Relaxed structures: R-3m PdCoO2(0001) on P-3m1 Ti2O(0001)

1 cell of PdCoO2(0001) on 1 of Ti2O(0001), with [2-1-10] along [11-20]; the film is strained by +4.7% and +4.7% in the plane and −1.7% along its normal. The learned potential PET-MAD placed the film on the substrate, for up to three pairs of terminations. DFT then relaxed up to 6 Å on each side of the interface, with the rest of the substrate held and the rest of the film rigid, and the same atoms of each slab alone.

The interface (2 Co, 7 O, 2 Pd and 6 Ti atoms), relaxed in r2SCAN+rVV10:
17
Lattice="2.9481 0 0 -1.4741 2.5532 0 0 0 38.4" pbc="T T F"
O -0.001 0.003 7.192
Ti -0.001 1.705 8.079
Ti 1.474 0.85 10.427
O 0 0 11.69
Ti 0 1.702 12.987
Ti 1.477 0.849 15.212
O -1.473 2.552 16.5
Ti -0.001 1.701 17.797
Ti 1.471 0.852 20.012
O 1.473 2.553 21.291
Co 1.471 0.849 22.575
O -0.003 1.7 23.416
Pd -0.003 1.701 25.422
O -0.003 1.703 27.413
Co 2.945 0.001 28.319
O 1.47 0.854 29.212
Pd 1.467 0.868 31.239

The strained slab of R-3m PdCoO2(0001) alone (2 Co, 4 O and 2 Pd atoms), relaxed in r2SCAN+rVV10:
8
Lattice="2.9481 0 0 -1.4741 2.5532 0 0 0 23.04" pbc="T T F"
O -0.004 0.009 6.739
Co 1.471 0.86 7.58
O -0.003 1.711 8.503
Pd -0.003 1.709 10.473
O -0.002 1.706 12.469
Co 2.946 0.003 13.375
O 1.471 0.856 14.268
Pd 1.468 0.871 16.295

The interface (2 Co, 7 O, 2 Pd and 6 Ti atoms), relaxed in r2SCAN+rVV10:
17
Lattice="2.9481 0 0 -1.4741 2.5532 0 0 0 38.4" pbc="T T F"
O -0.001 0.003 6.941
Ti -0.001 1.705 7.828
Ti 1.474 0.85 10.177
O 0 0 11.439
Ti 0 1.702 12.736
Ti 1.478 0.848 14.962
O -1.472 2.552 16.253
Ti 0 1.702 17.563
Ti 1.471 0.853 19.807
Pd 2.936 0.008 21.771
O 2.928 0.015 23.923
Co -0.021 1.718 24.835
O 1.454 0.867 25.737
Pd 1.456 0.868 27.722
O 1.455 0.873 29.689
Co 2.928 0.024 30.623
O -0.019 1.727 31.441

The strained slab of R-3m PdCoO2(0001) alone (2 Co, 4 O and 2 Pd atoms), relaxed in r2SCAN+rVV10:
8
Lattice="2.9481 0 0 -1.4741 2.5532 0 0 0 23.04" pbc="T T F"
Pd -0.005 0.028 6.749
O -0.007 0.017 8.767
Co -0.007 1.719 9.674
O 1.466 0.868 10.583
Pd 1.464 0.87 12.577
O 1.464 0.875 14.543
Co -0.012 0.025 15.477
O -0.011 1.728 16.295
